Relaxed crystal structures

In3GaAs4 (I-42m), relaxed in r2SCAN+rVV10:
{"group": "I-42m", "cell": {"a": 5.974, "c": 11.929}, "sites": [["In", "2a", 0, 0, 0], ["In", "4d", 0, 0.5, 0.25], ["Ga", "2b", 0, 0, 0.5], ["As", "8i", 0.237, 0.237, 0.3801]]}

In3AlAs4 (I-42m), relaxed in r2SCAN+rVV10:
{"group": "I-42m", "cell": {"a": 5.973, "c": 11.933}, "sites": [["In", "2a", 0, 0, 0], ["In", "4d", 0, 0.5, 0.25], ["Al", "2b", 0, 0, 0.5], ["As", "8i", 0.2371, 0.2371, 0.3803]]}

In3GaBi4 (I-42m), relaxed in r2SCAN+rVV10:
{"group": "I-42m", "cell": {"a": 6.617, "c": 13.212}, "sites": [["In", "2a", 0, 0, 0], ["In", "4d", 0, 0.5, 0.25], ["Ga", "2b", 0, 0, 0.5], ["Bi", "8i", 0.2389, 0.2389, 0.3793]]}
